Relaxed structures: Fm-3m Au(110) on F-43m TiPtGe(110)

2 cells of Au(110) on 1 of TiPtGe(110), with [001] along [1-10]; the film is strained by +2.1% and +2.1% in the plane and −2.4% along its normal. The learned potential PET-MAD placed the film on the substrate, for up to three pairs of terminations. DFT then relaxed up to 6 Å on each side of the interface, with the rest of the substrate held and the rest of the film rigid, and the same atoms of each slab alone.

The interface (16 Au, 11 Ge, 11 Pt and 11 Ti atoms), relaxed in r2SCAN+rVV10:
49
Lattice="4.1981 0 0 0 5.937 0 0 0 46.08" pbc="T T F"
Ge 0.001 2.986 6.661
Pt 2.1 4.435 6.826
Ti 0.003 5.911 6.753
Ge 2.1 0.022 8.821
Pt 4.197 1.472 8.818
Ti 2.1 2.956 8.783
Ti 0.001 0.004 10.902
Ge 0 2.973 10.902
Pt 2.098 4.459 10.887
Ge 2.099 0 12.986
Pt 0 1.484 12.986
Ti 2.099 2.969 12.986
Ti 0 0 15.085
Ge 0 2.969 15.085
Pt 2.099 4.453 15.085
Ge 2.099 0 17.184
Pt 0 1.484 17.184
Ti 2.099 2.969 17.184
Ti 0 0 19.283
Ge 0 2.969 19.283
Pt 2.099 4.453 19.283
Ge 2.099 0 21.382
Pt 0 1.484 21.382
Ti 2.099 2.969 21.382
Ti 4.197 0.001 23.489
Ge 4.197 2.962 23.482
Pt 2.098 4.453 23.47
Ti 2.096 2.945 25.548
Ge 2.096 0.03 25.553
Pt 4.195 1.468 25.607
Pt 2.095 4.485 27.494
Ge 4.193 3.036 27.653
Ti 4.192 0.073 27.839
Au 2.081 2.629 29.454
Au 2.085 5.814 29.777
Au 4.181 1.329 30.937
Au 4.181 4.241 30.877
Au 2.079 2.801 32.384
Au 2.076 5.771 32.507
Au 4.173 1.344 33.818
Au 4.174 4.273 33.792
Au 2.072 2.813 35.274
Au 2.072 5.781 35.274
Au 4.171 1.328 36.631
Au 4.171 4.297 36.631
Au 2.073 2.809 38.225
Au 2.073 5.778 38.225
Au 4.174 1.325 39.393
Au 4.174 4.293 39.393

The slab of F-43m TiPtGe(110) alone (11 Ge, 11 Pt and 11 Ti atoms), relaxed in r2SCAN+rVV10:
33
Lattice="4.1981 0 0 0 5.937 0 0 0 34.56" pbc="T T F"
Ge 0.001 2.986 6.76
Pt 2.1 4.435 6.925
Ti 0.003 5.911 6.852
Ge 2.1 0.022 8.92
Pt 4.197 1.472 8.917
Ti 2.1 2.956 8.881
Ti 0.001 0.004 11.001
Ge 0 2.973 11.001
Pt 2.098 4.459 10.986
Ge 2.099 0 13.085
Pt 0 1.484 13.085
Ti 2.099 2.969 13.085
Ti 0 0 15.184
Ge 0 2.969 15.184
Pt 2.099 4.453 15.184
Ge 2.099 0 17.283
Pt 0 1.484 17.283
Ti 2.099 2.969 17.283
Ti 0 0 19.382
Ge 0 2.969 19.382
Pt 2.099 4.453 19.382
Ge 2.099 0 21.481
Pt 0 1.484 21.481
Ti 2.099 2.969 21.481
Ge 0 2.973 23.576
Pt 2.099 4.456 23.576
Ti 0 5.927 23.57
Ge 2.099 0.027 25.651
Pt 0 1.458 25.653
Ti 2.099 2.958 25.702
Pt 2.099 4.501 27.644
Ti 4.198 0.056 27.73
Ge 4.197 2.971 27.82

The strained slab of Fm-3m Au(110) alone (16 Au atoms), relaxed in r2SCAN+rVV10:
16
Lattice="4.1981 0 0 0 5.937 0 0 0 23.04" pbc="T T F"
Au 2.065 2.778 6.688
Au 2.065 5.747 6.688
Au 4.164 1.294 7.859
Au 4.164 4.263 7.859
Au 2.063 2.778 9.444
Au 2.063 5.746 9.444
Au 4.162 1.293 10.775
Au 4.162 4.262 10.775
Au 2.063 2.777 12.252
Au 2.063 5.745 12.252
Au 4.162 1.292 13.608
Au 4.162 4.261 13.608
Au 2.064 2.773 15.202
Au 2.064 5.742 15.202
Au 4.165 1.289 16.37
Au 4.165 4.257 16.37
